Relaxed structures: I41/amd Sn(100) on Pm-3m LaPd3(110)

4 cells of Sn(100) on 3 of LaPd3(110), with [010] along [1-10]; the film is strained by +1.4% and −1.5% in the plane and −0.3% along its normal. The learned potential PET-MAD placed the film on the substrate, for up to three pairs of terminations. DFT then relaxed up to 6 Å on each side of the interface, with the rest of the substrate held and the rest of the film rigid, and the same atoms of each slab alone.

The interface (La12Pd36Sn32), relaxed in r2SCAN+rVV10:
80
Lattice="0 5.9167 0 -12.5512 0 0 0 0 34.56" pbc="T T F"
La -12.546 0.014 6.823
La -8.363 0.014 6.823
La -4.179 0.014 6.823
Pd -12.55 2.962 7.047
Pd -8.366 2.962 7.047
Pd -4.182 2.962 7.047
Pd -10.457 1.433 8.25
Pd -6.273 1.433 8.25
Pd -2.089 1.433 8.25
Pd -10.455 4.492 8.251
Pd -6.271 4.492 8.251
Pd -2.088 4.492 8.251
Pd -12.547 0.005 9.729
Pd -8.364 0.005 9.729
Pd -4.18 0.005 9.729
La -8.37 2.961 9.845
La -4.186 2.961 9.845
La -0.003 2.961 9.845
Pd -10.459 1.474 11.282
Pd -6.275 1.474 11.282
Pd -2.091 1.474 11.282
Pd -10.461 4.446 11.278
Pd -6.277 4.446 11.278
Pd -2.093 4.446 11.278
Pd 0.001 2.96 12.718
La -12.548 0.001 12.768
La -8.35 0.001 12.765
La -4.199 0.001 12.751
Pd -8.377 2.96 12.793
Pd -4.175 2.96 12.782
Pd -10.451 1.47 14.248
Pd -6.276 1.493 14.22
Pd -2.097 1.471 14.243
Pd -10.451 4.449 14.247
Pd -6.276 4.426 14.22
Pd -2.097 4.448 14.242
La -12.549 2.959 15.549
Pd -4.046 0.001 15.738
La -4.145 2.959 15.74
Pd -8.523 0.001 15.78
Pd -0.007 0.001 15.766
La -8.415 2.959 15.772
Pd -6.275 1.357 17.015
Pd -6.276 4.563 17.015
Pd -10.6 1.441 17.297
Pd -1.984 1.436 17.288
Pd -10.601 4.478 17.292
Pd -1.983 4.481 17.287
Sn -8.116 0.003 18.529
Sn -4.396 0.001 18.478
Sn -0.043 2.957 18.784
Sn -6.323 2.96 19.113
Sn -9.361 2.962 19.219
Sn -3.274 2.959 19.195
Sn -11.05 5.915 19.535
Sn -1.444 5.916 19.488
Sn -7.216 0.002 21.449
Sn -4.107 0.001 21.601
Sn -0.412 2.96 21.773
Sn -9.905 2.962 22.098
Sn -6.709 2.96 22.067
Sn -3.509 2.96 22.127
Sn -10.14 0.003 22.352
Sn -0.847 0.002 22.36
Sn -11.591 0.002 25.057
Sn -8.453 0.002 25.057
Sn -5.315 0.002 25.057
Sn -2.177 0.002 25.057
Sn -11.938 2.957 25.057
Sn -8.8 2.957 25.057
Sn -5.662 2.957 25.057
Sn -2.524 2.957 25.057
Sn -10.234 0.008 27.804
Sn -7.096 0.008 27.804
Sn -3.958 0.008 27.804
Sn -0.82 0.008 27.804
Sn -10.185 2.964 27.801
Sn -7.047 2.964 27.801
Sn -3.909 2.964 27.801
Sn -0.772 2.964 27.801

The strained slab of I41/amd Sn(100) alone (Sn32), relaxed in r2SCAN+rVV10:
32
Lattice="0 5.9167 0 -12.5512 0 0 0 0 21.6" pbc="T T F"
Sn -11.684 0.02 6.583
Sn -8.546 0.017 6.59
Sn -5.406 0.017 6.588
Sn -2.271 0.019 6.581
Sn -11.689 2.977 6.588
Sn -8.551 2.978 6.583
Sn -5.413 2.975 6.587
Sn -2.275 2.976 6.587
Sn -10.187 0.01 9.318
Sn -7.046 0.008 9.317
Sn -3.909 0.009 9.314
Sn -0.774 0.009 9.312
Sn -10.042 2.969 9.315
Sn -6.905 2.967 9.314
Sn -3.768 2.968 9.317
Sn -0.63 2.968 9.319
Sn -11.505 0.009 12.271
Sn -8.367 0.009 12.271
Sn -5.229 0.009 12.271
Sn -2.092 0.009 12.271
Sn -11.852 2.965 12.272
Sn -8.714 2.965 12.272
Sn -5.577 2.965 12.272
Sn -2.439 2.965 12.272
Sn -10.148 0.016 15.019
Sn -7.011 0.016 15.019
Sn -3.873 0.016 15.019
Sn -0.735 0.016 15.019
Sn -10.1 2.972 15.016
Sn -6.962 2.972 15.016
Sn -3.824 2.972 15.016
Sn -0.686 2.972 15.016

The interface (La12Pd36Sn32), relaxed in r2SCAN+rVV10:
80
Lattice="0 5.9167 0 -12.5512 0 0 0 0 35.84" pbc="T T F"
Pd -10.461 0.977 7.138
Pd -6.277 0.977 7.138
Pd -2.094 0.977 7.138
La -12.546 2.943 8.053
La -8.363 2.943 8.053
La -4.179 2.943 8.053
Pd -8.368 5.822 8.411
Pd -4.184 5.822 8.411
Pd 0 5.822 8.411
Pd -10.458 4.38 9.67
Pd -6.275 4.38 9.67
Pd -2.091 4.38 9.67
Pd -10.457 1.546 9.773
Pd -6.274 1.546 9.773
Pd -2.09 1.546 9.773
Pd -12.549 2.982 11.132
Pd -8.365 2.982 11.132
Pd -4.182 2.982 11.132
La -8.367 5.916 11.217
La -4.183 5.916 11.217
La 0 5.916 11.217
Pd -10.459 1.479 12.663
Pd -6.276 1.479 12.663
Pd -2.092 1.479 12.663
Pd -10.459 4.438 12.663
Pd -6.276 4.438 12.663
Pd -2.092 4.438 12.663
La -8.37 2.96 14.076
La -4.137 2.968 14.101
La -0.025 2.966 14.128
Pd -12.524 0.027 14.21
Pd -8.374 0.007 14.201
Pd -4.167 0.006 14.171
Pd -6.25 1.444 15.524
Pd -6.267 4.437 15.583
Pd -10.43 4.48 15.58
Pd -2.09 4.544 15.62
Pd -2.106 1.424 15.677
Pd -10.412 1.555 15.692
Pd -8.053 2.836 17.011
Pd -4.154 3.03 17.009
Pd -0.178 2.985 17.058
La -12.3 0.007 17.2
La -4.464 0.077 17.154
La -8.364 5.847 17.208
Pd -10.348 3.399 18.199
Pd -2.177 4.567 18.411
Sn -2.186 1.906 18.563
Pd -6.118 3.683 18.733
Sn -8.378 2.475 19.786
Sn -12.018 2.308 19.933
Sn -10.267 5.398 20.034
Sn -4.871 1.847 20.342
Sn -4.039 4.766 20.323
Sn -7.132 5.558 20.321
Sn -0.703 5.232 20.491
Sn -9.293 2.315 22.724
Sn -3.075 2.244 22.848
Sn -12.537 2.35 22.892
Sn -9.864 5.248 22.96
Sn -6.242 2.238 23.166
Sn -6.693 5.193 23.152
Sn -3.557 5.2 23.198
Sn -0.372 5.295 23.33
Sn -11.455 2.256 26.031
Sn -8.317 2.256 26.031
Sn -5.179 2.256 26.031
Sn -2.041 2.256 26.031
Sn -11.108 5.218 26.03
Sn -7.97 5.218 26.03
Sn -4.832 5.218 26.03
Sn -1.694 5.218 26.03
Sn -9.702 2.263 28.775
Sn -6.564 2.263 28.775
Sn -3.427 2.263 28.775
Sn -0.289 2.263 28.775
Sn -9.751 5.224 28.778
Sn -6.613 5.224 28.778
Sn -3.475 5.224 28.778
Sn -0.338 5.224 28.778
